Relaxed point defects in Ca9Ge3O2 (P-3m1)

Each is one defect in a periodic cell, named by the atoms that it adds and removes. Nearby atoms may have rearranged, and its site needn't be the most stable one. Unless it was free, the lattice is the bulk crystal's, which may come from another functional.

One interstitial Ca atom (Ca37Ge12O8, charge +2), loosely relaxed in r2SCAN:
57
Lattice="-6.7222 0 8.2361 -6.7222 0 -8.2361 0 -11.6432 0" pbc="T T T"
Ge -6.676 -11.577 -8.17
O -6.725 -7.745 -6.899
Ge -6.982 -4.032 -5.799
Ca -8.59 -6.911 -5.678
Ca -8.2 -1.167 -5.665
Ca -6.739 -9.61 -5.56
Ca -4.685 -0.565 -5.571
Ca -5.312 -6.579 -5.411
Ca -5.671 -2.801 -3.621
Ca -8.751 -10.359 -3.091
Ca -8.188 -4.865 -2.97
Ca -3.235 -7.895 -2.824
Ge -3.134 -1.9 -2.808
Ge -6.751 -7.713 -2.749
Ge -10.225 -1.812 -2.719
Ca -10.205 -7.564 -2.557
Ca -5.208 -10.556 -2.531
Ca -4.854 -5.228 -2.26
Ca -7.462 -1.404 -2.097
O -6.681 -3.639 -1.617
O -3.349 -9.709 -1.392
O -10.11 -9.596 -1.377
Ca -8.204 -8.848 -0.16
Ca -1.498 -8.814 -0.164
Ca -1.903 -3.056 -0.185
Ca -8.717 -3.182 -0.092
Ca -10.088 -0.004 -0.147
Ca -3.265 -11.596 0.015
Ge -10.126 -5.787 0.017
Ge -6.637 -11.479 0.144
Ca -4.853 -8.588 0.114
Ge -3.378 -5.857 0.079
Ca -6.802 -5.814 0.092
Ca -5.234 -2.695 0.063
Ca -11.556 -8.627 0.23
Ca -12.03 -2.798 0.227
O -6.745 -7.72 1.341
O -10.074 -1.914 1.311
O -3.371 -1.908 1.315
Ca -8.582 -6.916 2.548
Ca -8.162 -1.097 2.491
Ge -3.359 -9.639 2.637
Ge -6.76 -3.89 2.624
Ca -3.486 -3.868 2.603
Ge -10.047 -9.618 2.728
Ca -6.712 -9.625 2.719
Ca -9.934 -3.831 2.685
Ca -5.266 -6.709 2.889
Ca -4.775 -0.782 2.87
Ca -8.623 -10.773 5.318
Ca -8.179 -4.848 5.302
Ge -6.758 -7.694 5.462
Ca -6.697 -1.851 5.584
Ca -5.273 -10.41 5.7
Ca -4.887 -4.558 5.65
O -6.739 -3.836 6.843
Ca -6.758 -5.855 8.123

One interstitial Ca atom (Ca37Ge12O8, charge +1, atomic moments summing to 0.4 μB), relaxed in r2SCAN:
57
Lattice="-6.7222 0 8.2361 -6.7222 0 -8.2361 0 -11.6432 0" pbc="T T T"
Ge -6.668 -11.562 -8.166
O -6.717 -7.73 -6.888
Ge -7.059 -3.995 -5.826
Ca -8.591 -6.894 -5.681
Ca -8.196 -1.171 -5.699
Ca -6.731 -9.591 -5.542
Ca -4.697 -0.573 -5.545
Ca -5.326 -6.5 -5.372
Ca -5.621 -2.866 -3.606
Ca -8.778 -10.376 -3.094
Ca -8.177 -4.87 -2.978
Ca -3.221 -7.909 -2.851
Ge -6.754 -7.716 -2.755
Ge -3.116 -1.883 -2.787
Ge -10.238 -1.81 -2.707
Ca -10.206 -7.569 -2.567
Ca -5.226 -10.556 -2.527
Ca -4.799 -5.225 -2.272
Ca -7.456 -1.418 -2.136
O -6.684 -3.665 -1.598
O -3.345 -9.71 -1.392
O -10.116 -9.595 -1.369
Ca -8.2 -8.854 -0.171
Ca -1.491 -8.805 -0.162
Ca -1.918 -3.062 -0.192
Ca -8.717 -3.18 -0.071
Ca -10.092 -0.007 -0.137
Ca -3.27 -11.595 0.012
Ge -10.128 -5.784 0.004
Ge -6.641 -11.485 0.136
Ca -4.848 -8.576 0.104
Ge -3.366 -5.872 0.083
Ca -6.781 -5.808 0.059
Ca -5.246 -2.691 0.052
Ca -11.55 -8.616 0.248
Ca -12.044 -2.796 0.244
O -6.742 -7.72 1.328
O -10.086 -1.917 1.325
O -3.391 -1.9 1.308
Ca -8.595 -6.912 2.52
Ca -8.172 -1.104 2.5
Ge -3.374 -9.636 2.634
Ge -6.755 -3.883 2.616
Ca -3.477 -3.859 2.598
Ge -10.008 -9.655 2.708
Ca -6.708 -9.625 2.717
Ca -9.963 -3.847 2.723
Ca -5.273 -6.697 2.877
Ca -4.781 -0.788 2.872
Ca -8.623 -10.783 5.325
Ca -8.164 -4.868 5.292
Ge -6.735 -7.705 5.467
Ca -6.695 -1.854 5.589
Ca -5.284 -10.41 5.72
Ca -4.875 -4.56 5.661
O -6.736 -3.837 6.842
Ca -6.757 -5.84 8.141

One interstitial Ge atom (Ca36Ge13O8, charge +2), relaxed in r2SCAN:
57
Lattice="-6.7222 0 8.2361 -6.7222 0 -8.2361 0 -11.6432 0" pbc="T T T"
Ca -6.741 -5.838 -8.197
Ge -7.148 -0.643 -7.342
O -6.731 -7.798 -6.881
Ca -6.68 -9.783 -5.636
Ca -8.584 -7.037 -5.635
Ge -6.71 -3.913 -5.441
Ca -5.312 -6.76 -5.316
Ca -4.854 -1.04 -5.252
Ca -8.604 -1.39 -5.169
Ca -8.127 -4.827 -2.923
Ca -8.479 -10.602 -2.826
Ge -6.712 -7.773 -2.714
Ge -3.333 -1.912 -2.653
Ca -3.448 -7.713 -2.629
Ca -9.905 -7.572 -2.56
Ge -10.154 -1.907 -2.641
Ca -5.114 -10.525 -2.524
Ca -4.859 -4.662 -2.524
Ca -6.644 -1.895 -2.499
O -9.962 -9.582 -1.421
O -3.352 -9.686 -1.325
O -6.726 -3.871 -1.312
Ca -1.567 -8.736 -0.152
Ca -8.199 -8.854 -0.132
Ca -8.623 -3.007 -0.136
Ca -10.172 -11.609 -0.049
Ge -3.381 -5.891 0.031
Ge -10.098 -5.782 0.045
Ca -6.74 -5.839 0.036
Ca -1.928 -3.134 0.025
Ge -6.739 -0.015 0.039
Ca -11.551 -8.539 0.051
Ca -3.31 -0.072 0.119
Ca -4.858 -8.67 0.206
Ca -11.91 -2.944 0.226
Ca -5.284 -2.824 0.216
O -6.752 -7.805 1.388
O -10.125 -1.988 1.397
O -3.516 -2.091 1.497
Ca -6.833 -9.776 2.582
Ca -8.615 -7.003 2.601
Ca -3.562 -4.095 2.647
Ca -8.36 -1.144 2.59
Ge -10.141 -9.759 2.727
Ge -3.321 -9.77 2.711
Ca -10.023 -3.962 2.701
Ge -6.764 -3.898 2.793
Ca -4.992 -1.062 2.904
Ca -5.345 -6.843 2.99
Ca -4.87 -10.276 5.24
Ca -8.623 -10.638 5.328
Ca -8.169 -4.912 5.397
Ge -6.766 -7.755 5.514
Ca -4.899 -4.641 5.711
Ca -6.795 -1.896 5.704
O -6.748 -3.877 6.959
Ge -6.332 -11.027 7.407

One interstitial Ge atom (Ca36Ge13O8, charge -2), loosely relaxed in r2SCAN:
57
Lattice="-6.7222 0 8.2361 -6.7222 0 -8.2361 0 -11.6432 0" pbc="T T T"
O -6.777 -7.657 -6.987
Ca -5.089 -6.557 -5.754
Ca -5.153 -1.235 -5.583
Ca -6.265 -9.655 -5.533
Ca -8.297 -6.864 -5.454
Ge -6.783 -3.908 -5.525
Ca -8.523 -0.824 -5.453
Ca -3.423 -8.154 -3.163
Ca -10.179 -7.997 -3.001
Ca -6.883 -2.18 -2.915
Ge -6.726 -7.746 -2.824
Ge -10.069 -1.974 -2.837
Ca -5.117 -5.003 -2.742
Ge -3.311 -2.14 -2.668
Ca -8.292 -10.659 -2.596
Ca -8.497 -4.946 -2.603
Ca -4.958 -11.097 -2.505
O -10.079 -9.675 -1.472
O -6.715 -3.884 -1.395
O -3.368 -9.738 -1.296
Ca -11.914 -8.565 -0.289
Ca -8.456 -8.299 -0.262
Ca -5.162 -8.724 -0.174
Ca -11.612 -2.836 -0.227
Ca -4.924 -2.81 -0.179
Ge -10.134 -5.621 -0.129
Ca -8.354 -2.753 -0.07
Ge -13.361 -11.638 0.037
Ca -1.803 -8.541 -0.026
Ca -1.585 -2.721 -0.016
Ge -6.744 -0.008 0.021
Ge -3.379 -5.788 0.051
Ca -0.125 -5.658 0.068
Ca -6.554 -5.637 0.093
Ca -3.276 -11.474 0.183
Ca -10.023 -11.291 0.381
O -6.695 -7.654 1.233
O -10.071 -1.997 1.311
O -3.342 -1.873 1.337
Ge -10.08 -8.728 2.029
Ca -7.181 -9.675 2.647
Ca -4.972 -6.972 2.58
Ca -10.084 -3.873 2.632
Ca -5.108 -0.92 2.572
Ge -3.371 -9.717 2.688
Ca -8.223 -6.581 2.703
Ge -6.674 -3.872 2.677
Ca -3.369 -3.836 2.675
Ca -8.43 -1.259 2.855
Ge -10.086 -10.691 3.419
Ca -6.631 -2.169 5.348
Ge -6.801 -7.76 5.398
Ca -4.893 -10.889 5.506
Ca -5.17 -5.044 5.466
Ca -8.275 -10.804 5.747
Ca -8.557 -4.921 5.671
O -6.734 -3.891 6.841

One interstitial Ge atom (Ca36Ge13O8, charge -1, atomic moments summing to 0.3 μB), loosely relaxed in r2SCAN:
57
Lattice="-6.7222 0 8.2361 -6.7222 0 -8.2361 0 -11.6432 0" pbc="T T T"
O -6.771 -7.656 -6.977
Ca -5.086 -6.558 -5.74
Ca -6.316 -9.622 -5.569
Ca -5.142 -1.257 -5.61
Ca -8.305 -6.846 -5.454
Ge -6.781 -3.903 -5.522
Ca -8.527 -0.86 -5.453
Ca -3.416 -8.151 -3.162
Ca -10.171 -7.994 -3.001
Ca -6.851 -2.193 -2.917
Ge -6.725 -7.761 -2.833
Ge -10.065 -1.942 -2.848
Ca -5.111 -5.015 -2.731
Ge -3.309 -2.132 -2.675
Ca -8.309 -10.664 -2.593
Ca -8.495 -4.954 -2.607
Ca -4.949 -11.083 -2.471
O -10.078 -9.676 -1.467
O -6.717 -3.884 -1.401
O -3.365 -9.736 -1.285
Ca -11.904 -8.544 -0.292
Ca -8.459 -8.296 -0.264
Ca -5.155 -8.69 -0.191
Ca -11.611 -2.832 -0.245
Ca -4.924 -2.809 -0.181
Ge -10.134 -5.623 -0.131
Ca -8.361 -2.75 -0.093
Ge -13.367 -11.635 0.036
Ca -1.8 -8.52 -0.038
Ca -1.593 -2.72 -0.02
Ge -6.741 -0.004 0.03
Ge -3.381 -5.788 0.053
Ca -6.565 -5.622 0.105
Ca -0.12 -5.644 0.076
Ca -3.285 -11.464 0.209
Ca -10.029 -11.294 0.367
O -6.701 -7.655 1.239
O -10.073 -2.007 1.3
O -3.345 -1.876 1.343
Ge -10.078 -8.753 2.048
Ca -7.128 -9.64 2.61
Ca -4.966 -6.962 2.582
Ca -10.087 -3.89 2.618
Ca -5.093 -0.952 2.583
Ge -3.372 -9.746 2.717
Ca -8.222 -6.574 2.708
Ge -6.674 -3.862 2.692
Ca -3.369 -3.849 2.675
Ca -8.437 -1.289 2.817
Ge -10.08 -10.71 3.424
Ge -6.794 -7.784 5.388
Ca -6.66 -2.173 5.357
Ca -4.895 -10.869 5.524
Ca -5.172 -5.054 5.468
Ca -8.559 -4.929 5.676
Ca -8.294 -10.796 5.778
O -6.735 -3.887 6.834

One interstitial O atom (Ca36Ge12O9, charge -2), relaxed in r2SCAN:
57
Lattice="-6.7222 0 8.2361 -6.7222 0 -8.2361 0 -11.6432 0" pbc="T T T"
O -6.682 -7.754 -6.903
Ca -8.12 -1.046 -5.776
Ca -8.551 -7.068 -5.682
Ca -5.285 -6.455 -5.55
Ge -6.809 -3.899 -5.525
Ca -6.234 -9.583 -5.232
Ca -4.617 -0.55 -5.174
O -4.454 -10.336 -3.899
Ca -3.655 -8.233 -3.13
Ca -8.823 -10.844 -3.048
Ca -6.743 -2.114 -2.851
Ca -10.174 -7.829 -2.797
Ge -6.736 -7.681 -2.76
Ca -8.225 -5.016 -2.84
Ge -3.378 -2.1 -2.706
Ge -10.119 -1.975 -2.736
Ca -4.873 -4.919 -2.463
Ca -5.519 -10.688 -2.134
O -10.124 -9.72 -1.487
O -6.74 -3.906 -1.362
O -3.39 -9.727 -1.27
Ca -8.147 -8.817 -0.299
Ca -1.411 -8.918 -0.229
Ca -8.64 -2.997 -0.177
Ca -1.902 -3.027 -0.164
Ca -10.066 -11.606 -0.024
Ge -10.103 -5.75 -0.029
Ca -0.081 -5.835 -0.045
Ca -3.322 -11.592 0.086
Ca -11.504 -8.57 0.122
Ca -6.751 -5.75 0.066
Ge -3.362 -5.757 0.079
Ca -5.229 -2.782 0.131
Ge -6.772 -0.153 0.137
Ca -4.714 -8.443 0.151
Ca -11.997 -2.752 0.238
O -6.652 -7.709 1.284
O -10.094 -1.925 1.373
O -3.348 -1.93 1.366
Ge -9.701 -9.616 2.174
Ca -8.596 -6.936 2.453
Ca -8.17 -1.178 2.5
Ca -6.749 -9.693 2.606
Ge -3.428 -9.716 2.696
Ca -3.296 -3.857 2.724
Ge -6.758 -3.916 2.751
Ca -10.109 -3.733 2.821
Ca -5.297 -6.666 2.883
Ca -4.787 -0.908 2.915
Ca -9.044 -10.871 5.155
Ca -8.234 -5.062 5.368
Ge -6.678 -7.698 5.517
Ca -6.805 -1.969 5.547
Ca -5.4 -10.496 5.703
Ca -4.914 -4.691 5.697
O -6.765 -3.885 6.892
Ge -6.728 -0.026 8.202

One interstitial O atom (Ca36Ge12O9, charge -1, atomic moments summing to 0.5 μB), loosely relaxed in r2SCAN:
57
Lattice="-6.7222 0 8.2361 -6.7222 0 -8.2361 0 -11.6432 0" pbc="T T T"
O -6.685 -7.766 -6.887
Ca -8.13 -1.023 -5.778
Ca -8.571 -7.063 -5.684
Ca -5.303 -6.431 -5.541
Ge -6.811 -3.882 -5.519
Ca -6.287 -9.583 -5.263
Ca -4.64 -0.599 -5.194
O -4.351 -10.258 -4.05
Ca -3.6 -8.148 -3.053
Ca -8.782 -10.821 -3.02
Ca -8.212 -5.024 -2.854
Ca -10.177 -7.834 -2.789
Ge -6.721 -7.701 -2.756
Ca -6.765 -2.095 -2.834
Ge -3.397 -2.057 -2.692
Ge -10.123 -1.97 -2.735
Ca -4.874 -4.876 -2.469
Ca -5.445 -10.672 -2.237
O -10.113 -9.718 -1.439
O -6.747 -3.907 -1.36
O -3.4 -9.734 -1.292
Ca -8.146 -8.835 -0.29
Ca -1.431 -8.929 -0.211
Ca -8.656 -3.03 -0.178
Ca -1.913 -3.025 -0.165
Ca -10.106 -0.018 -0.063
Ge -10.111 -5.797 -0.02
Ca -6.746 -5.775 0.044
Ca -0.104 -5.846 -0.043
Ca -3.356 -11.604 0.078
Ca -11.543 -8.572 0.102
Ge -3.368 -5.777 0.069
Ca -5.247 -2.779 0.14
Ge -6.78 -0.083 0.087
Ca -4.743 -8.476 0.153
Ca -12.009 -2.777 0.245
O -6.689 -7.733 1.305
O -10.096 -1.932 1.369
O -3.357 -1.931 1.368
Ge -9.747 -9.69 2.295
Ca -8.58 -6.894 2.466
Ca -8.155 -1.146 2.46
Ca -6.682 -9.681 2.664
Ge -3.416 -9.718 2.704
Ge -6.766 -3.909 2.744
Ca -3.285 -3.858 2.722
Ca -10.083 -3.73 2.828
Ca -5.298 -6.648 2.872
Ca -4.773 -0.913 2.934
Ca -8.971 -10.872 5.187
Ca -8.229 -5.062 5.376
Ge -6.705 -7.724 5.497
Ca -6.81 -1.987 5.535
Ca -5.375 -10.514 5.711
Ca -4.905 -4.693 5.706
O -6.77 -3.894 6.892
Ge -6.721 -0.019 8.206

Ca in place of one Ge atom (Ca37Ge11O8, charge +2, atomic moments summing to 0.6 μB), loosely relaxed in r2SCAN:
56
Lattice="-6.7222 0 8.2361 -6.7222 0 -8.2361 0 -11.6432 0" pbc="T T T"
O -6.725 -7.755 -6.99
Ca -8.464 -6.765 -5.757
Ca -4.983 -6.765 -5.762
Ca -6.721 -9.779 -5.74
Ge -6.723 -3.915 -5.505
Ca -8.434 -1.069 -5.487
Ca -5.024 -1.078 -5.492
Ca -6.721 -7.697 -2.897
Ca -8.556 -10.756 -2.693
Ca -4.881 -10.759 -2.703
Ca -10.256 -7.813 -2.69
Ca -3.188 -7.813 -2.687
Ca -8.468 -4.598 -2.715
Ca -4.979 -4.599 -2.717
Ge -10.102 -1.914 -2.747
Ca -6.723 -1.89 -2.662
Ge -3.345 -1.915 -2.746
O -10.161 -9.741 -1.333
O -3.286 -9.742 -1.333
O -6.723 -3.805 -1.342
Ca -11.811 -8.745 -0.068
Ca -1.645 -8.746 -0.058
Ge -6.724 -11.612 -0.005
Ge -10.062 -5.808 -0.047
Ge -3.386 -5.808 -0.045
Ca -11.753 -2.928 -0.02
Ca -1.69 -2.923 -0.018
Ca -8.391 -2.807 0.002
Ca -5.052 -2.813 0
Ca -10.174 -11.634 0.053
Ca -3.277 -11.635 0.054
Ca -8.502 -8.776 0.115
Ca -4.95 -8.779 0.114
Ca -6.724 -5.691 0.137
O -6.724 -7.755 1.368
O -10.09 -1.947 1.362
O -3.359 -1.947 1.362
Ca -6.725 -9.688 2.707
Ca -5.097 -6.854 2.749
Ca -10.012 -3.877 2.652
Ca -3.432 -3.877 2.654
Ca -8.449 -0.962 2.735
Ca -5.011 -0.968 2.726
Ge -10.1 -9.708 2.761
Ge -3.348 -9.711 2.76
Ca -8.35 -6.854 2.751
Ge -6.724 -3.888 2.759
Ca -8.384 -10.695 5.527
Ca -5.049 -10.697 5.514
Ge -6.723 -7.738 5.472
Ca -8.366 -4.791 5.484
Ca -5.081 -4.795 5.485
Ca -6.723 -1.961 5.51
O -6.723 -3.869 6.852
Ca -6.727 -5.828 8.129
Ge -6.722 -0.041 8.221

Ca in place of one Ge atom (Ca37Ge11O8, charge +4), loosely relaxed in r2SCAN:
56
Lattice="-6.7222 0 8.2361 -6.7222 0 -8.2361 0 -11.6432 0" pbc="T T T"
O -6.725 -7.764 -6.935
Ca -6.721 -9.839 -5.781
Ca -8.506 -6.722 -5.812
Ca -4.941 -6.723 -5.818
Ge -6.724 -3.98 -5.506
Ca -8.435 -1.073 -5.496
Ca -5.022 -1.08 -5.501
Ca -6.721 -7.706 -2.982
Ca -8.571 -10.839 -2.694
Ca -4.866 -10.839 -2.704
Ca -10.303 -7.806 -2.711
Ca -3.14 -7.808 -2.71
Ca -8.492 -4.584 -2.712
Ca -4.953 -4.585 -2.713
Ge -10.103 -1.921 -2.748
Ca -6.721 -1.921 -2.662
Ge -3.343 -1.923 -2.746
O -6.723 -3.832 -1.351
O -10.104 -9.713 -1.342
O -3.344 -9.714 -1.342
Ca -11.803 -8.75 -0.063
Ca -1.655 -8.749 -0.054
Ge -10.009 -5.848 -0.092
Ge -3.437 -5.849 -0.092
Ca -10.184 -11.641 0.043
Ge -6.725 -11.554 0.007
Ca -3.27 -11.641 0.043
Ca -11.751 -2.939 -0.022
Ca -1.693 -2.933 -0.021
Ca -8.389 -2.815 0.004
Ca -5.055 -2.821 0.003
Ca -8.499 -8.787 0.162
Ca -4.954 -8.789 0.161
Ca -6.724 -5.682 0.159
O -6.724 -7.751 1.377
O -10.085 -1.94 1.357
O -3.364 -1.941 1.357
Ca -8.342 -6.81 2.749
Ca -5.104 -6.809 2.748
Ca -9.993 -3.838 2.676
Ca -3.452 -3.839 2.676
Ca -5.015 -0.951 2.728
Ca -8.446 -0.943 2.737
Ge -10.161 -9.657 2.804
Ge -3.288 -9.658 2.804
Ca -6.725 -9.648 2.78
Ge -6.724 -3.882 2.755
Ca -5.044 -10.699 5.538
Ge -6.722 -7.741 5.48
Ca -8.358 -4.79 5.482
Ca -5.087 -4.791 5.484
Ca -6.722 -1.974 5.506
Ca -8.392 -10.697 5.551
O -6.723 -3.883 6.861
Ca -6.726 -5.852 8.117
Ge -6.722 -0.058 8.22

Ca in place of one Ge atom (Ca37Ge11O8, charge -2), loosely relaxed in r2SCAN:
56
Lattice="-6.7222 0 8.2361 -6.7222 0 -8.2361 0 -11.6432 0" pbc="T T T"
Ca -6.722 -5.826 -8.233
Ca -6.729 -0.022 -8.224
O -6.722 -7.672 -6.863
Ca -8.351 -6.687 -5.527
Ca -5.077 -6.691 -5.543
Ca -6.721 -9.548 -5.446
Ge -6.723 -3.955 -5.446
Ca -8.508 -1.083 -5.428
Ca -4.95 -1.095 -5.435
Ca -9.975 -7.804 -2.768
Ca -3.474 -7.803 -2.768
Ca -8.405 -10.68 -2.729
Ca -5.021 -10.691 -2.745
Ge -6.724 -7.739 -2.735
Ca -8.391 -4.807 -2.709
Ca -5.07 -4.813 -2.721
Ge -10.026 -1.954 -2.746
Ca -6.726 -2.004 -2.732
Ge -3.42 -1.958 -2.747
O -10.001 -9.663 -1.37
O -3.445 -9.662 -1.371
O -6.724 -3.888 -1.339
Ca -8.384 -8.723 -0.009
Ca -5.078 -8.73 -0.023
Ca -11.688 -8.596 -0.016
Ca -1.768 -8.598 -0.004
Ge -10.041 -5.826 0.002
Ca -6.722 -5.826 -0.001
Ge -3.402 -5.826 0.002
Ca -11.681 -3.056 0.013
Ca -1.756 -3.052 0.021
Ca -8.369 -2.922 0.026
Ca -5.066 -2.931 0.017
Ca -9.946 -0.004 0.004
Ge -6.722 -0.007 0.005
Ca -3.498 -0.004 0.004
O -6.723 -7.763 1.341
O -10.001 -1.99 1.377
O -3.446 -1.99 1.376
Ca -6.72 -9.643 2.741
Ca -8.375 -6.842 2.727
Ca -5.055 -6.847 2.711
Ge -6.724 -3.912 2.74
Ca -5.038 -0.97 2.738
Ge -10.031 -9.699 2.752
Ge -3.414 -9.7 2.752
Ca -9.972 -3.851 2.77
Ca -3.471 -3.85 2.77
Ca -8.424 -0.959 2.75
Ca -8.497 -10.556 5.44
Ca -4.935 -10.568 5.432
Ge -6.723 -7.695 5.457
Ca -8.367 -4.96 5.545
Ca -5.091 -4.964 5.534
Ca -6.725 -2.105 5.455
O -6.724 -3.983 6.869

Ca in place of one Ge atom (Ca37Ge11O8, charge +3, atomic moments summing to 0.3 μB), loosely relaxed in r2SCAN:
56
Lattice="-6.7222 0 8.2361 -6.7222 0 -8.2361 0 -11.6432 0" pbc="T T T"
O -6.725 -7.764 -7
Ca -6.722 -9.791 -5.753
Ca -8.466 -6.753 -5.785
Ca -4.979 -6.757 -5.79
Ge -6.724 -3.942 -5.507
Ca -8.434 -1.068 -5.501
Ca -5.032 -1.079 -5.511
Ca -6.721 -7.692 -2.878
Ca -8.556 -10.824 -2.71
Ca -4.877 -10.827 -2.723
Ca -10.288 -7.804 -2.712
Ca -3.155 -7.805 -2.711
Ca -8.49 -4.587 -2.715
Ca -4.96 -4.589 -2.719
Ge -10.103 -1.919 -2.745
Ca -6.722 -1.92 -2.669
Ge -3.345 -1.921 -2.745
O -10.094 -9.713 -1.351
O -3.353 -9.714 -1.351
O -6.723 -3.836 -1.35
Ca -11.794 -8.746 -0.076
Ca -1.664 -8.744 -0.065
Ge -10.029 -5.833 -0.079
Ge -3.418 -5.833 -0.079
Ca -10.17 -11.634 0.042
Ge -6.723 -11.585 0.006
Ca -3.282 -11.636 0.041
Ca -11.749 -2.931 -0.025
Ca -1.689 -2.924 -0.019
Ca -8.384 -2.812 0.002
Ca -5.056 -2.822 -0.004
Ca -8.479 -8.778 0.158
Ca -4.973 -8.782 0.156
Ca -6.724 -5.698 0.165
O -6.724 -7.759 1.42
O -10.085 -1.942 1.355
O -3.365 -1.943 1.355
Ca -10.001 -3.855 2.662
Ca -3.444 -3.854 2.664
Ca -5.017 -0.956 2.72
Ca -8.448 -0.947 2.733
Ge -10.121 -9.688 2.783
Ca -6.725 -9.674 2.768
Ge -3.327 -9.688 2.783
Ca -8.351 -6.825 2.761
Ca -5.092 -6.827 2.758
Ge -6.724 -3.886 2.769
Ca -8.395 -10.693 5.545
Ca -5.037 -10.697 5.53
Ge -6.723 -7.743 5.481
Ca -8.365 -4.786 5.488
Ca -5.086 -4.792 5.486
Ca -6.723 -1.962 5.507
O -6.723 -3.872 6.856
Ca -6.725 -5.836 8.122
Ge -6.723 -0.04 8.216

Ca in place of one Ge atom (Ca37Ge11O8, charge +1, atomic moments summing to 0.9 μB), loosely relaxed in r2SCAN:
56
Lattice="-6.7222 0 8.2361 -6.7222 0 -8.2361 0 -11.6432 0" pbc="T T T"
O -6.725 -7.759 -6.994
Ca -8.452 -6.752 -5.754
Ca -4.989 -6.759 -5.76
Ca -6.721 -9.783 -5.728
Ge -6.725 -3.883 -5.521
Ca -8.434 -1.069 -5.467
Ca -5.034 -1.084 -5.48
Ca -6.723 -7.705 -2.848
Ca -8.535 -10.752 -2.684
Ca -4.898 -10.757 -2.7
Ca -10.229 -7.82 -2.716
Ca -3.215 -7.82 -2.714
Ca -8.433 -4.635 -2.708
Ca -5.019 -4.637 -2.716
Ge -10.107 -1.916 -2.735
Ge -3.339 -1.917 -2.735
Ca -6.722 -1.875 -2.648
O -10.163 -9.747 -1.334
O -3.284 -9.748 -1.334
O -6.723 -3.737 -1.318
Ca -11.807 -8.743 -0.075
Ca -1.655 -8.74 -0.06
Ge -6.723 -11.626 0.025
Ge -10.078 -5.811 -0.041
Ge -3.367 -5.81 -0.039
Ca -11.753 -2.933 -0.014
Ca -1.679 -2.924 -0.002
Ca -8.385 -2.803 0.014
Ca -5.048 -2.814 0.004
Ca -10.182 -11.632 0.056
Ca -3.27 -11.634 0.055
Ca -8.486 -8.772 0.088
Ca -4.971 -8.78 0.083
Ca -6.725 -5.703 0.076
O -6.725 -7.755 1.353
O -10.095 -1.942 1.37
O -3.354 -1.943 1.37
Ge -10.088 -9.709 2.742
Ca -6.725 -9.693 2.693
Ge -3.36 -9.71 2.741
Ca -8.348 -6.838 2.735
Ca -5.092 -6.843 2.727
Ca -10.02 -3.873 2.664
Ca -3.425 -3.871 2.667
Ca -8.45 -0.962 2.738
Ca -5.019 -0.971 2.722
Ge -6.723 -3.896 2.761
Ca -8.389 -10.694 5.526
Ca -5.039 -10.701 5.508
Ge -6.724 -7.741 5.469
Ca -8.38 -4.798 5.493
Ca -5.076 -4.807 5.485
Ca -6.723 -1.972 5.511
O -6.723 -3.872 6.854
Ca -6.724 -5.824 8.135
Ge -6.723 -0.027 8.214

Ca in place of one Ge atom (Ca37Ge11O8, charge -1, atomic moments summing to 0.9 μB), relaxed in r2SCAN:
56
Lattice="-6.7222 0 8.2361 -6.7222 0 -8.2361 0 -11.6432 0" pbc="T T T"
Ca -6.722 -5.826 -8.234
O -6.722 -7.683 -6.854
Ca -8.348 -6.673 -5.519
Ca -5.061 -6.689 -5.55
Ge -6.723 -3.918 -5.456
Ca -6.726 -9.52 -5.383
Ca -4.958 -1.057 -5.413
Ca -8.515 -1.03 -5.401
Ca -9.979 -7.822 -2.767
Ca -3.471 -7.819 -2.762
Ca -8.392 -10.687 -2.682
Ca -5.017 -10.709 -2.709
Ge -6.723 -7.742 -2.722
Ca -8.406 -4.803 -2.692
Ca -5.076 -4.817 -2.724
Ge -10.057 -1.963 -2.733
Ca -6.73 -2.006 -2.716
Ge -3.391 -1.964 -2.732
O -10.032 -9.684 -1.367
O -3.411 -9.685 -1.366
O -6.724 -3.889 -1.335
Ca -8.399 -8.716 -0.002
Ca -5.076 -8.734 -0.028
Ca -11.709 -8.635 -0.004
Ca -1.763 -8.622 0.02
Ge -10.057 -5.829 0.003
Ca -6.722 -5.826 0.002
Ge -3.385 -5.825 0.004
Ca -11.684 -3.032 -0.013
Ca -1.736 -3.015 0.008
Ca -8.371 -2.917 0.033
Ca -5.047 -2.937 0.01
Ca -9.943 -0.005 0.001
Ge -6.72 -0.005 0.005
Ca -3.498 -0.006 0.004
Ca -0.01 -0.009 0.005
O -6.722 -7.762 1.341
O -10.035 -1.967 1.372
O -3.413 -1.969 1.373
Ge -10.055 -9.69 2.737
Ge -3.391 -9.692 2.736
Ca -6.716 -9.645 2.723
Ca -5.038 -6.85 2.697
Ca -8.37 -6.837 2.73
Ge -6.723 -3.911 2.729
Ca -5.053 -0.966 2.688
Ca -8.427 -0.944 2.715
Ca -9.975 -3.834 2.768
Ca -3.468 -3.833 2.771
Ca -8.488 -10.596 5.421
Ca -4.929 -10.622 5.407
Ca -6.721 -2.131 5.389
Ge -6.724 -7.732 5.46
Ca -5.096 -4.981 5.527
Ca -8.384 -4.962 5.555
O -6.723 -3.969 6.859
